Relaxed structures from a DFT study of these cases:
- methoxo(methyl)bis(methylcyclopentadienyl)hafnium adsorbed on a full inhibitor layer of 3-hexyne (bound by hexyne → C6H9* + ½ H2; 3.4 per nm²) on bare W(110)
- the reaction Hf(MeCp)2Me(OMe) → C14H19HfO* + H* (by C-H scission; Hf(MeCp)2Me(OMe) = methoxo(methyl)bis(methylcyclopentadienyl)hafnium) at a full inhibitor layer of 3-hexyne (bound by hexyne → C6H9* + ½ H2; 3.4 per nm²) on bare W(110)
- the reaction Hf(MeCp)2Me(OMe) → Hf(MeCp)2(OMe)* + Me* (Hf(MeCp)2Me(OMe) = methoxo(methyl)bis(methylcyclopentadienyl)hafnium) at a full inhibitor layer of 3-hexyne (bound by hexyne → C6H9* + ½ H2; 3.4 per nm²) on bare W(110)
- methoxo(methyl)bis(methylcyclopentadienyl)hafnium adsorbed on a full inhibitor layer of 3-hexyne (bound by hexyne → C6H9* + ½ H2; 3.4 per nm²), less one molecule per cell, on bare W(110)
- the reaction Hf(MeCp)2Me(OMe) → C14H19HfO* + H* (by C-H scission; Hf(MeCp)2Me(OMe) = methoxo(methyl)bis(methylcyclopentadienyl)hafnium) at a full inhibitor layer of 3-hexyne (bound by hexyne → C6H9* + ½ H2; 3.4 per nm²), less one molecule per cell, on bare W(110)
- the reaction Hf(MeCp)2Me(OMe) → Hf(MeCp)2(OMe)* + Me* (Hf(MeCp)2Me(OMe) = methoxo(methyl)bis(methylcyclopentadienyl)hafnium) at a full inhibitor layer of 3-hexyne (bound by hexyne → C6H9* + ½ H2; 3.4 per nm²), less one molecule per cell, on bare W(110)

They can include metastable forms and reference structures, such as a clean host or a free molecule. Learned potentials proposed many of the starting structures, and made any amorphous part.

A slab (C38H56HfOW84), relaxed in r2SCAN+rVV10 with the first 42 atoms held:
180
Lattice="12.9382 0 0 -5.9863 11.47 0 0 0 30" pbc="T T F"
W 3.862 0.273 6
W 11.586 0.819 6
W 6.373 1.365 6
W 1.159 1.912 6
W 8.883 2.458 6
W 3.669 3.004 6
W -1.545 3.55 6
W 6.179 4.096 6
W 0.965 4.643 6
W 8.69 5.189 6
W 3.476 5.735 6
W -1.738 6.281 6
W 5.986 6.827 6
W 0.772 7.374 6
W 8.497 7.92 6
W 3.283 8.466 6
W -1.931 9.012 6
W 5.793 9.558 6
W 0.579 10.104 6
W -4.635 10.651 6
W 3.09 11.197 6
W 0 0 8.235
W 7.724 0.546 8.235
W 2.51 1.092 8.235
W 10.235 1.639 8.235
W 5.021 2.185 8.235
W -0.193 2.731 8.235
W 7.531 3.277 8.235
W 2.317 3.823 8.235
W 10.042 4.37 8.235
W 4.828 4.916 8.235
W -0.386 5.462 8.235
W 7.338 6.008 8.235
W 2.124 6.554 8.235
W -3.09 7.101 8.235
W 4.635 7.647 8.235
W -0.579 8.193 8.235
W 7.145 8.739 8.235
W 1.931 9.285 8.235
W -3.283 9.832 8.235
W 4.441 10.378 8.235
W -0.772 10.924 8.235
W 6.371 1.382 10.445
W 8.899 2.437 10.44
W -1.753 6.294 10.431
W 8.503 7.907 10.444
W 3.874 0.282 10.468
W 11.569 0.792 10.487
W 1.163 1.923 10.503
W 3.659 3.014 10.493
W -1.542 3.56 10.468
W 6.164 4.093 10.485
W 0.975 4.664 10.487
W 8.685 5.176 10.466
W 3.464 5.719 10.496
W 5.987 6.821 10.497
W 0.767 7.38 10.485
W 3.304 8.461 10.51
W -1.931 9.018 10.465
W 5.807 9.561 10.472
W 0.575 10.116 10.456
W -4.625 10.646 10.47
W 3.078 11.182 10.477
W 7.735 0.521 12.614
W -0.262 2.758 12.629
W 7.582 3.283 12.626
W 10.024 4.386 12.599
W -0.439 5.506 12.632
W -3.094 7.089 12.584
W -0.603 8.211 12.622
W 7.145 8.735 12.649
W -3.274 9.841 12.6
W -0.771 10.901 12.607
W 0.046 0.03 12.734
W 2.522 1.069 12.692
W 10.201 1.671 12.66
W 5.06 2.143 12.692
W 4.858 4.894 12.713
W 7.352 5.996 12.673
W 4.663 7.645 12.688
W 1.871 9.258 12.746
W 2.313 3.756 12.802
W 2.18 6.546 12.775
W 4.459 10.377 12.776
C 9.396 0.393 14.235
C 5.998 3.388 14.174
C 0.368 4.113 14.204
C 6.671 4.645 14.237
C 1.171 5.294 14.15
C 6.253 10.133 14.182
C 2.674 10.642 14.173
C 5.498 8.924 14.26
C 2.426 2.249 14.603
H 3.165 1.443 14.782
H 6.39 1.504 15.04
C 5.599 2.241 14.966
C 1.781 6.258 15.031
C 2.026 9.605 14.952
C 6.941 11.131 14.991
H 1.498 2.026 15.115
H 2.916 3.111 15.064
H -4.142 10.023 15.147
H 7.678 6.191 15.315
H 10.523 1.814 15.382
H 1.122 7.057 15.367
H 4.362 7.555 15.433
H 2.683 8.856 15.386
H 0.248 10.747 15.425
H 12.309 0.371 15.537
H -2.138 4.485 15.487
C 7.302 5.177 15.52
C 9.804 1.004 15.569
H -0.466 2.64 15.557
C -0.123 3.682 15.585
C 5.223 8.218 15.575
H 8.211 4.593 15.704
H 3.567 5.224 15.658
C -4.734 10.765 15.695
H 6.058 7.538 15.75
C 0.828 9.904 15.82
H 8.152 2.362 15.859
H 0.148 9.046 15.862
H 1.874 0.152 15.964
H 10.342 0.24 16.141
C -1.245 4.567 16.117
H -0.947 5.619 16.112
C 2.731 5.776 16.1
H -2.534 8.142 16.158
C 4.88 2.313 16.294
H 0.72 3.713 16.283
C 8.661 1.565 16.402
H 4.261 3.2 16.422
H 4.257 1.431 16.473
H 7.778 7.861 16.543
H 7.925 0.794 16.638
H 5.441 5.588 16.577
H 3.142 6.609 16.676
H 4.122 9.715 16.709
H -5.03 10.222 16.685
H 2.239 5.111 16.827
C 6.43 5.174 16.769
C 5.003 9.08 16.812
H 1.126 10.146 16.852
H 5.863 9.724 17.002
H 5.626 2.328 17.1
H 6.3 4.161 17.141
H -1.515 4.28 17.138
C -3.017 8.012 17.12
H 9.042 1.977 17.341
C 8.52 7.864 17.325
H 1.819 2.078 17.428
H 6.903 5.757 17.561
H 4.856 8.439 17.688
H 5.775 0.15 17.893
H 12.548 0.398 17.934
H -0.418 8.737 18.016
O -2.084 10.832 18.131
H -0.466 7.01 18.333
C -2.375 7.943 18.375
Hf -3.82 10.025 18.351
C 1.959 2.077 18.511
C -0.906 7.971 18.617
H 3.023 2.21 18.705
C 8.288 7.733 18.707
C -0.947 11.433 18.676
C 0.262 0.123 18.753
H 1.434 2.952 18.906
C 1.434 0.829 19.14
H 4.795 0.92 19.153
H 7.329 7.605 19.184
C -3.39 7.833 19.365
H -0.492 10.777 19.428
H 6.228 9.78 19.582
C 7.035 10.494 19.626
H -0.678 8.147 19.669
C 1.981 0.142 20.251
H -3.216 7.736 20.427
C -4.828 10.495 20.547
H 2.891 0.415 20.767
H -4.676 9.79 21.349

A slab (C24H36W84), relaxed in r2SCAN+rVV10 with the first 42 atoms held:
144
Lattice="12.9382 0 0 -5.9863 11.47 0 0 0 25" pbc="T T F"
W 3.862 0.273 6
W 11.586 0.819 6
W 6.373 1.365 6
W 1.159 1.912 6
W 8.883 2.458 6
W 3.669 3.004 6
W -1.545 3.55 6
W 6.179 4.096 6
W 0.965 4.643 6
W 8.69 5.189 6
W 3.476 5.735 6
W -1.738 6.281 6
W 5.986 6.827 6
W 0.772 7.374 6
W 8.497 7.92 6
W 3.283 8.466 6
W -1.931 9.012 6
W 5.793 9.558 6
W 0.579 10.104 6
W -4.635 10.651 6
W 3.09 11.197 6
W 0 0 8.235
W 7.724 0.546 8.235
W 2.51 1.092 8.235
W 10.235 1.639 8.235
W 5.021 2.185 8.235
W -0.193 2.731 8.235
W 7.531 3.277 8.235
W 2.317 3.823 8.235
W 10.042 4.37 8.235
W 4.828 4.916 8.235
W -0.386 5.462 8.235
W 7.338 6.008 8.235
W 2.124 6.554 8.235
W -3.09 7.101 8.235
W 4.635 7.647 8.235
W -0.579 8.193 8.235
W 7.145 8.739 8.235
W 1.931 9.285 8.235
W -3.283 9.832 8.235
W 4.441 10.378 8.235
W -0.772 10.924 8.235
W 6.369 1.379 10.441
W -1.744 6.283 10.446
W 8.507 7.904 10.444
W 3.864 0.29 10.477
W 11.566 0.799 10.491
W 1.16 1.912 10.488
W 8.89 2.437 10.458
W 3.669 3.024 10.454
W -1.538 3.555 10.479
W 6.172 4.09 10.489
W 0.974 4.654 10.491
W 8.685 5.173 10.474
W 3.472 5.738 10.469
W 5.989 6.823 10.497
W 0.762 7.378 10.49
W 3.305 8.469 10.508
W -1.933 9.013 10.469
W 5.806 9.561 10.475
W 0.569 10.119 10.46
W -4.63 10.635 10.462
W 3.078 11.185 10.477
W 7.716 0.529 12.621
W 2.522 1.082 12.634
W 10.026 4.38 12.612
W -3.083 7.082 12.592
W -0.594 8.198 12.63
W 7.146 8.732 12.64
W -3.285 9.832 12.605
W -0.773 10.902 12.617
W 0.056 0.038 12.724
W 10.209 1.672 12.665
W 5.007 2.144 12.7
W -0.207 2.738 12.675
W 7.546 3.275 12.656
W 2.319 3.816 12.676
W 4.839 4.921 12.682
W -0.432 5.48 12.677
W 7.366 5.985 12.68
W 4.66 7.658 12.702
W 1.866 9.268 12.741
W 2.173 6.572 12.756
W 4.451 10.377 12.778
C 1.22 5.266 14.146
C 9.386 0.391 14.227
C 5.801 3.483 14.17
C 0.572 4.001 14.216
C 6.62 4.652 14.242
C 6.241 10.15 14.164
C 2.661 10.644 14.178
C 5.528 8.922 14.27
C 5.232 2.379 14.931
C 1.979 9.622 14.947
C 6.929 11.155 14.948
C 1.82 6.266 14.996
H 10.459 1.887 15.335
H 3.246 3.134 15.334
H 1.122 7.031 15.33
H -4.198 10.017 15.27
H 5.973 1.711 15.364
H -0.244 2.42 15.425
H 7.55 6.203 15.409
H 2.617 8.854 15.376
H 0.196 10.769 15.37
H 12.262 0.391 15.456
C 9.75 1.068 15.538
C 7.235 5.157 15.547
H 4.696 7.42 15.548
H 8.023 2.349 15.644
C 0.179 3.422 15.57
H 3.651 5.323 15.642
C 5.377 8.272 15.637
H -1.727 4.429 15.744
H 8.174 4.608 15.68
C 4.014 2.523 15.813
C 0.776 9.944 15.802
C -4.803 10.779 15.777
H 6.354 7.841 15.878
H 0.105 9.084 15.884
H 1.823 0.177 15.957
H 3.582 1.537 16.003
C 2.797 5.854 16.066
H 10.285 0.349 16.166
H 1.092 3.271 16.158
C 8.554 1.639 16.282
C -0.809 4.299 16.327
H -0.393 5.292 16.508
H 7.854 0.853 16.568
H 3.162 6.724 16.616
H 3.98 9.644 16.6
H 5.432 5.533 16.709
H 4.245 2.979 16.786
C 6.388 5.02 16.803
H 2.33 5.189 16.805
C 4.945 9.174 16.788
H 1.063 10.234 16.822
H -5.088 10.369 16.756
H 6.189 3.969 17.014
H 5.677 9.963 16.961
H 8.874 2.163 17.186
H -1.068 3.851 17.289
H 6.919 5.444 17.658
H 4.861 8.586 17.705

A slab (C24H36W84), relaxed in r2SCAN+rVV10 with the first 42 atoms held:
144
Lattice="12.9382 0 0 -5.9863 11.47 0 0 0 25" pbc="T T F"
W 3.862 0.273 6
W 11.586 0.819 6
W 6.373 1.365 6
W 1.159 1.912 6
W 8.883 2.458 6
W 3.669 3.004 6
W -1.545 3.55 6
W 6.179 4.096 6
W 0.965 4.643 6
W 8.69 5.189 6
W 3.476 5.735 6
W -1.738 6.281 6
W 5.986 6.827 6
W 0.772 7.374 6
W 8.497 7.92 6
W 3.283 8.466 6
W -1.931 9.012 6
W 5.793 9.558 6
W 0.579 10.104 6
W -4.635 10.651 6
W 3.09 11.197 6
W 0 0 8.235
W 7.724 0.546 8.235
W 2.51 1.092 8.235
W 10.235 1.639 8.235
W 5.021 2.185 8.235
W -0.193 2.731 8.235
W 7.531 3.277 8.235
W 2.317 3.823 8.235
W 10.042 4.37 8.235
W 4.828 4.916 8.235
W -0.386 5.462 8.235
W 7.338 6.008 8.235
W 2.124 6.554 8.235
W -3.09 7.101 8.235
W 4.635 7.647 8.235
W -0.579 8.193 8.235
W 7.145 8.739 8.235
W 1.931 9.285 8.235
W -3.283 9.832 8.235
W 4.441 10.378 8.235
W -0.772 10.924 8.235
W 6.369 1.379 10.441
W -1.743 6.285 10.444
W 8.508 7.905 10.442
W 3.863 0.291 10.478
W 11.564 0.799 10.49
W 1.158 1.913 10.492
W 8.89 2.437 10.454
W 3.667 3.024 10.458
W -1.539 3.556 10.477
W 6.172 4.091 10.488
W 0.975 4.653 10.493
W 8.687 5.173 10.471
W 3.472 5.736 10.472
W 5.989 6.823 10.497
W 0.763 7.378 10.491
W 3.305 8.467 10.51
W -1.932 9.015 10.469
W 5.805 9.562 10.475
W 0.569 10.118 10.459
W -4.63 10.637 10.464
W 3.077 11.183 10.478
W 7.713 0.527 12.62
W 2.522 1.082 12.64
W 7.551 3.275 12.648
W 10.026 4.381 12.607
W -3.081 7.081 12.588
W -0.594 8.202 12.631
W 7.144 8.732 12.634
W -3.284 9.833 12.606
W -0.773 10.905 12.615
W 0.064 0.035 12.726
W 10.2 1.668 12.661
W 5.009 2.147 12.703
W -0.22 2.741 12.674
W 2.318 3.814 12.685
W 4.842 4.922 12.686
W -0.431 5.485 12.669
W 7.368 5.99 12.676
W 4.659 7.658 12.707
W 1.867 9.267 12.738
W 2.168 6.569 12.766
W 4.452 10.377 12.785
C 9.383 0.389 14.236
C 5.84 3.477 14.162
C 0.531 4.029 14.2
C 6.632 4.661 14.236
C 1.241 5.255 14.169
C 6.226 10.161 14.162
C 2.65 10.645 14.174
C 5.551 8.911 14.274
C 5.283 2.373 14.93
C 1.97 9.623 14.944
C 1.794 6.294 15.003
C 6.971 11.122 14.951
H -0.8 2.639 15.106
H -4.291 9.793 15.245
H 6.028 1.693 15.335
H 1.061 7.029 15.33
H 10.455 1.821 15.426
H 3.337 3.173 15.384
C -0.106 3.429 15.443
H 7.558 6.209 15.407
H 2.611 8.86 15.377
H 0.171 10.754 15.35
H 12.354 0.39 15.479
C 7.255 5.16 15.54
C 9.731 1.012 15.579
H 4.908 7.337 15.581
H 8.046 2.345 15.703
H 8.201 4.619 15.66
H 3.635 5.383 15.659
C 5.488 8.26 15.65
C 4.093 2.531 15.837
C 0.757 9.936 15.789
C -4.777 10.638 15.752
H -0.755 4.2 15.879
H 6.512 7.944 15.877
H 0.095 9.069 15.869
H -4.021 11.415 15.881
H 3.637 1.555 16.019
H 1.406 2.02 16.031
C 2.812 5.976 16.064
H 10.234 0.255 16.189
C 8.531 1.584 16.318
H 7.797 0.811 16.544
C 0.818 2.818 16.48
H 3.219 6.892 16.496
H 3.968 9.475 16.641
H 5.443 5.476 16.71
H 4.354 2.96 16.815
C 6.422 5.006 16.803
C 4.986 9.123 16.802
H 1.033 10.232 16.811
H -5.069 10.292 16.753
H 1.505 3.552 16.9
H 2.369 5.412 16.894
H 5.625 9.996 16.94
H 6.268 3.95 17.03
H 8.843 2.049 17.256
H 0.232 2.39 17.297
H 6.939 5.462 17.65
H 5.002 8.546 17.73

A slab (C38H56HfOW84), relaxed in r2SCAN+rVV10 with the first 42 atoms held:
180
Lattice="12.9382 0 0 -5.9863 11.47 0 0 0 30" pbc="T T F"
W 3.862 0.273 6
W 11.586 0.819 6
W 6.373 1.365 6
W 1.159 1.912 6
W 8.883 2.458 6
W 3.669 3.004 6
W -1.545 3.55 6
W 6.179 4.096 6
W 0.965 4.643 6
W 8.69 5.189 6
W 3.476 5.735 6
W -1.738 6.281 6
W 5.986 6.827 6
W 0.772 7.374 6
W 8.497 7.92 6
W 3.283 8.466 6
W -1.931 9.012 6
W 5.793 9.558 6
W 0.579 10.104 6
W -4.635 10.651 6
W 3.09 11.197 6
W 0 0 8.235
W 7.724 0.546 8.235
W 2.51 1.092 8.235
W 10.235 1.639 8.235
W 5.021 2.185 8.235
W -0.193 2.731 8.235
W 7.531 3.277 8.235
W 2.317 3.823 8.235
W 10.042 4.37 8.235
W 4.828 4.916 8.235
W -0.386 5.462 8.235
W 7.338 6.008 8.235
W 2.124 6.554 8.235
W -3.09 7.101 8.235
W 4.635 7.647 8.235
W -0.579 8.193 8.235
W 7.145 8.739 8.235
W 1.931 9.285 8.235
W -3.283 9.832 8.235
W 4.441 10.378 8.235
W -0.772 10.924 8.235
W 6.378 1.379 10.428
W 3.667 3.03 10.435
W 3.861 0.284 10.463
W 11.569 0.799 10.494
W 1.16 1.909 10.481
W 8.895 2.458 10.473
W -1.536 3.551 10.481
W 6.178 4.101 10.492
W 0.968 4.657 10.492
W 8.683 5.177 10.506
W 3.47 5.746 10.466
W -1.749 6.272 10.46
W 5.984 6.819 10.507
W 0.765 7.379 10.477
W 8.5 7.89 10.465
W 3.305 8.472 10.505
W -1.933 9.011 10.455
W 5.811 9.557 10.481
W 0.574 10.12 10.454
W -4.63 10.631 10.452
W 3.085 11.194 10.473
W 7.716 0.54 12.61
W 2.525 1.073 12.615
W 4.995 2.131 12.626
W 2.336 3.818 12.639
W -3.059 7.092 12.632
W -0.575 8.197 12.626
W -3.288 9.842 12.614
W -0.76 10.918 12.6
W 0.054 0.04 12.709
W 10.2 1.692 12.667
W -0.201 2.734 12.67
W 7.503 3.264 12.687
W 10 4.394 12.688
W 4.853 4.909 12.681
W -0.405 5.464 12.675
W 4.658 7.651 12.703
W 7.141 8.729 12.653
W 1.879 9.28 12.729
W 7.353 5.947 12.791
W 2.165 6.589 12.754
W 4.443 10.388 12.768
H -2.228 8.534 13.65
C 9.376 0.423 14.222
C 5.726 3.382 14.154
C 0.65 3.984 14.174
C 1.231 5.274 14.164
C 6.253 10.144 14.156
C 2.675 10.66 14.166
C 5.493 8.945 14.264
C 6.459 4.581 14.383
C 9.295 5.99 14.49
H 9.592 4.916 14.726
H 8.197 5.999 14.687
C 5.122 2.239 14.841
C 1.97 9.653 14.93
C 6.798 11.237 14.936
H -0.13 2.192 15.032
C 1.855 6.255 15.013
H 5.849 1.56 15.278
H 10.343 1.983 15.347
H 3.246 3.166 15.315
H 0.227 10.87 15.296
H 12.014 0.4 15.369
C 0.362 3.119 15.384
H 1.174 7.03 15.363
H 2.582 8.883 15.39
H -4.119 10.604 15.376
C 9.674 1.128 15.537
H 3.248 1.403 15.48
C -3.093 6.893 15.544
H 4.479 7.555 15.531
C 3.843 2.311 15.637
H 7.906 2.348 15.598
H 3.747 5.39 15.592
C 5.227 8.345 15.636
H 8.225 8.385 15.732
H 0.026 9.18 15.72
C 0.74 10.002 15.728
H 1.319 2.771 15.781
C 6.757 4.933 15.849
C -4.972 11.07 15.872
H 7.816 4.728 16.014
H 6.651 6.01 15.991
H -1.07 6.076 15.981
H 6.143 7.839 15.957
C -3.721 8.067 16.01
H -1.455 4.02 16.11
C 2.848 5.805 16.055
H 10.228 0.451 16.193
H 1.34 0.575 16.241
C 8.428 1.634 16.241
C -1.811 6.835 16.158
H 3.991 9.962 16.404
H 7.744 0.816 16.465
C -0.48 3.717 16.487
H 4.014 2.403 16.718
H 2.428 5.027 16.709
H 3.147 6.633 16.702
C 4.809 9.325 16.73
H 0.973 10.237 16.778
H -5.228 10.46 16.751
H 6.166 3.144 16.936
H 0.007 4.588 16.932
C -1.637 7.987 16.942
C -2.826 8.759 16.865
C 6.014 4.221 16.969
H 9.504 4.285 16.998
H 4.944 4.417 16.961
H 5.643 9.961 17.029
H 8.688 2.141 17.172
H -0.644 2.98 17.277
H -3.001 9.717 17.332
H -0.753 8.233 17.507
H 4.471 8.78 17.613
H 6.419 4.584 17.915
C 9.652 4.638 18.022
Hf -3.453 6.869 18.247
H 5.504 6.853 18.229
O 7.546 6.989 18.178
H 10.588 4.2 18.375
H 8.848 4.206 18.632
C 6.354 7.039 18.895
H -0.258 5.466 19.169
H 0.305 7.14 19.222
H 6.213 8.024 19.357
H -1.595 9.029 19.642
H 6.323 6.28 19.687
C -0.265 6.384 19.762
C -1.659 6.844 20.049
C -2.156 8.167 19.97
C -3.513 8.167 20.369
H -4.171 9.024 20.389
C -2.722 6.031 20.522
H 10.273 4.966 20.685
H 0.27 6.174 20.692
C 9.083 6.841 20.727
H 8.114 6.504 21.062

A slab (C38H56HfOW84), relaxed in r2SCAN+rVV10 with the first 42 atoms held:
180
Lattice="12.9382 0 0 -5.9863 11.47 0 0 0 30" pbc="T T F"
W 3.862 0.273 6
W 11.586 0.819 6
W 6.373 1.365 6
W 1.159 1.912 6
W 8.883 2.458 6
W 3.669 3.004 6
W -1.545 3.55 6
W 6.179 4.096 6
W 0.965 4.643 6
W 8.69 5.189 6
W 3.476 5.735 6
W -1.738 6.281 6
W 5.986 6.827 6
W 0.772 7.374 6
W 8.497 7.92 6
W 3.283 8.466 6
W -1.931 9.012 6
W 5.793 9.558 6
W 0.579 10.104 6
W -4.635 10.651 6
W 3.09 11.197 6
W 0 0 8.235
W 7.724 0.546 8.235
W 2.51 1.092 8.235
W 10.235 1.639 8.235
W 5.021 2.185 8.235
W -0.193 2.731 8.235
W 7.531 3.277 8.235
W 2.317 3.823 8.235
W 10.042 4.37 8.235
W 4.828 4.916 8.235
W -0.386 5.462 8.235
W 7.338 6.008 8.235
W 2.124 6.554 8.235
W -3.09 7.101 8.235
W 4.635 7.647 8.235
W -0.579 8.193 8.235
W 7.145 8.739 8.235
W 1.931 9.285 8.235
W -3.283 9.832 8.235
W 4.441 10.378 8.235
W -0.772 10.924 8.235
W 6.373 1.38 10.428
W 3.662 3.029 10.446
W 3.861 0.284 10.467
W 11.567 0.798 10.488
W 1.161 1.912 10.481
W 8.893 2.455 10.469
W -1.535 3.55 10.468
W 6.178 4.099 10.493
W 0.973 4.659 10.493
W 8.683 5.179 10.5
W 3.473 5.742 10.467
W -1.75 6.275 10.453
W 5.988 6.823 10.512
W 0.766 7.381 10.481
W 8.503 7.891 10.465
W 3.307 8.47 10.508
W -1.934 9.01 10.457
W 5.809 9.559 10.481
W 0.574 10.118 10.452
W -4.63 10.628 10.46
W 3.082 11.192 10.472
W 7.707 0.542 12.6
W 2.52 1.093 12.634
W 5.004 2.144 12.629
W -0.198 2.742 12.65
W -0.39 5.474 12.646
W -3.049 7.114 12.648
W -0.584 8.177 12.604
W 7.151 8.751 12.648
W -3.291 9.814 12.609
W -0.768 10.905 12.612
W 0.035 0.058 12.709
W 10.209 1.693 12.661
W 7.498 3.271 12.687
W 2.318 3.808 12.675
W 9.994 4.383 12.656
W 4.849 4.927 12.684
W 4.661 7.657 12.714
W 1.871 9.279 12.722
W 7.351 5.951 12.782
W 2.165 6.583 12.766
W 4.441 10.379 12.776
H -2.492 11.123 13.726
C 9.364 0.43 14.212
C 5.721 3.407 14.157
C 0.533 4.018 14.22
C 1.265 5.234 14.179
C 6.245 10.168 14.153
C 2.676 10.659 14.154
C 5.531 8.938 14.278
C 6.473 4.596 14.38
C 9.342 5.902 14.436
H 9.632 4.827 14.674
H 8.273 5.957 14.719
C 5.098 2.279 14.848
C 1.925 9.693 14.923
C 6.799 11.247 14.945
C 1.836 6.285 14.996
H 5.812 1.598 15.302
H -0.12 2.279 15.279
H 3.233 3.248 15.296
H 0.296 11.054 15.261
H 12.023 0.421 15.372
H 10.37 1.935 15.377
C -2.888 6.818 15.361
H 1.107 7.012 15.35
H 2.491 8.896 15.396
H -4.124 10.595 15.405
C 9.659 1.112 15.541
H 3.197 1.497 15.509
C -0.041 3.356 15.476
H 3.797 5.559 15.532
C 3.819 2.391 15.638
H 7.935 2.398 15.569
H -1.073 3.701 15.588
H 4.849 7.435 15.643
H -4.368 8.438 15.645
H -0.084 9.388 15.638
H -0.94 5.795 15.746
C 5.413 8.366 15.684
C 0.706 10.132 15.691
C 6.785 4.955 15.844
C -1.582 6.645 15.914
C -3.384 8.05 15.852
C -4.982 11.056 15.895
H 7.835 4.705 16.017
C 2.917 6.001 16.008
H 6.724 6.037 15.97
H 6.426 8.079 15.992
H 10.163 0.399 16.2
C 8.423 1.67 16.224
H 1.331 0.556 16.282
H 7.705 0.883 16.448
H 3.901 9.758 16.399
H 3.22 6.926 16.501
H 3.993 2.508 16.716
H 9.824 4.213 16.741
C -1.278 7.768 16.696
C -2.405 8.641 16.683
C 4.828 9.302 16.739
H 1.718 3.222 16.761
C 0.684 3.558 16.8
H 2.592 5.316 16.799
H 0.921 10.325 16.754
H -5.253 10.434 16.762
H 6.122 3.204 16.948
H 4.947 4.521 16.949
C 6.009 4.286 16.97
H 5.526 10.103 16.983
H 0.673 4.609 17.089
H -2.467 9.617 17.142
H 8.692 2.174 17.153
H -0.348 7.936 17.213
H 0.172 2.987 17.58
H 4.611 8.754 17.658
C 10.076 4.532 17.757
H 6.421 4.642 17.916
H -1.86 4.147 17.972
Hf -3.07 6.75 18.069
H 5.894 6.914 18.132
O 7.94 6.902 18.055
H 9.384 4.021 18.437
C 6.762 7.207 18.732
H 0.651 6.716 18.752
H 6.69 8.284 18.925
H 0.158 5.122 19.325
H -1.1 8.863 19.411
C 0.164 6.184 19.571
H 6.697 6.678 19.692
C -1.22 6.682 19.835
C -1.681 8.018 19.75
C -3.031 8.061 20.174
H -3.662 8.937 20.2
C -2.299 5.902 20.322
H -2.269 4.837 20.49
H 0.792 6.313 20.457
C -3.406 6.747 20.542
H 8.559 6.438 20.891

A slab (C24H36W84), relaxed in r2SCAN+rVV10 with the first 42 atoms held:
144
Lattice="12.9382 0 0 -5.9863 11.47 0 0 0 25" pbc="T T F"
W 3.862 0.273 6
W 11.586 0.819 6
W 6.373 1.365 6
W 1.159 1.912 6
W 8.883 2.458 6
W 3.669 3.004 6
W -1.545 3.55 6
W 6.179 4.096 6
W 0.965 4.643 6
W 8.69 5.189 6
W 3.476 5.735 6
W -1.738 6.281 6
W 5.986 6.827 6
W 0.772 7.374 6
W 8.497 7.92 6
W 3.283 8.466 6
W -1.931 9.012 6
W 5.793 9.558 6
W 0.579 10.104 6
W -4.635 10.651 6
W 3.09 11.197 6
W 0 0 8.235
W 7.724 0.546 8.235
W 2.51 1.092 8.235
W 10.235 1.639 8.235
W 5.021 2.185 8.235
W -0.193 2.731 8.235
W 7.531 3.277 8.235
W 2.317 3.823 8.235
W 10.042 4.37 8.235
W 4.828 4.916 8.235
W -0.386 5.462 8.235
W 7.338 6.008 8.235
W 2.124 6.554 8.235
W -3.09 7.101 8.235
W 4.635 7.647 8.235
W -0.579 8.193 8.235
W 7.145 8.739 8.235
W 1.931 9.285 8.235
W -3.283 9.832 8.235
W 4.441 10.378 8.235
W -0.772 10.924 8.235
W 6.368 1.379 10.441
W -1.742 6.285 10.446
W 8.508 7.906 10.442
W 3.863 0.291 10.478
W 11.565 0.799 10.491
W 1.157 1.913 10.492
W 8.889 2.437 10.455
W 3.667 3.024 10.458
W -1.539 3.557 10.478
W 6.172 4.09 10.487
W 0.974 4.653 10.493
W 8.687 5.173 10.471
W 3.473 5.736 10.47
W 5.989 6.822 10.496
W 0.764 7.378 10.491
W 3.305 8.467 10.51
W -1.932 9.015 10.47
W 5.805 9.562 10.475
W 0.568 10.118 10.459
W -4.63 10.637 10.464
W 3.078 11.183 10.477
W 7.712 0.526 12.62
W 2.523 1.082 12.639
W 10.027 4.381 12.607
W -3.081 7.082 12.59
W -0.594 8.202 12.631
W 7.145 8.731 12.632
W -3.283 9.833 12.606
W -0.773 10.905 12.616
W 0.063 0.035 12.726
W 10.199 1.667 12.66
W 5.01 2.148 12.702
W -0.221 2.742 12.678
W 7.551 3.275 12.651
W 2.319 3.814 12.682
W 4.843 4.922 12.685
W -0.43 5.485 12.67
W 7.367 5.99 12.675
W 4.661 7.657 12.707
W 1.866 9.266 12.739
W 2.168 6.57 12.765
W 4.452 10.376 12.783
C 9.381 0.39 14.233
C 5.836 3.481 14.162
C 0.542 4.029 14.197
C 6.632 4.664 14.237
C 1.243 5.257 14.173
C 6.225 10.159 14.161
C 2.655 10.643 14.173
C 5.553 8.908 14.275
C 5.271 2.381 14.929
C 1.973 9.622 14.944
C 1.799 6.296 15.005
C 6.967 11.122 14.952
H -0.755 2.584 15.064
H -4.269 9.828 15.236
H 6.01 1.7 15.343
H 1.068 7.032 15.334
H 10.447 1.834 15.416
H 3.327 3.196 15.37
C -0.107 3.409 15.421
H 7.526 6.223 15.414
H 2.613 8.856 15.372
H 0.188 10.766 15.364
H 12.347 0.387 15.481
C 7.25 5.168 15.542
C 9.726 1.022 15.573
H 3.655 5.408 15.642
H 4.927 7.33 15.586
H 8.037 2.352 15.691
H 8.207 4.646 15.655
C 5.494 8.262 15.653
C 4.075 2.547 15.828
H -0.804 4.151 15.832
C 0.767 9.94 15.796
C -4.787 10.643 15.76
H 6.522 7.961 15.884
H 0.096 9.079 15.87
H -4.058 11.437 15.933
H 3.608 1.575 16.004
H 1.432 2.055 16.071
C 2.825 5.982 16.058
H 10.233 0.271 16.187
C 8.525 1.594 16.309
H 7.793 0.82 16.538
C 0.803 2.836 16.493
H 3.219 6.899 16.5
H 3.959 9.47 16.631
H 5.439 5.439 16.727
H -5.09 10.254 16.743
H 4.332 2.972 16.808
C 6.426 4.986 16.809
C 4.978 9.123 16.8
H 1.048 10.225 16.819
H 1.452 3.595 16.93
H 2.399 5.398 16.884
H 5.611 10 16.941
H 6.293 3.926 17.027
H 8.835 2.064 17.246
H 0.203 2.395 17.292
H 6.941 5.444 17.656
H 4.99 8.548 17.729
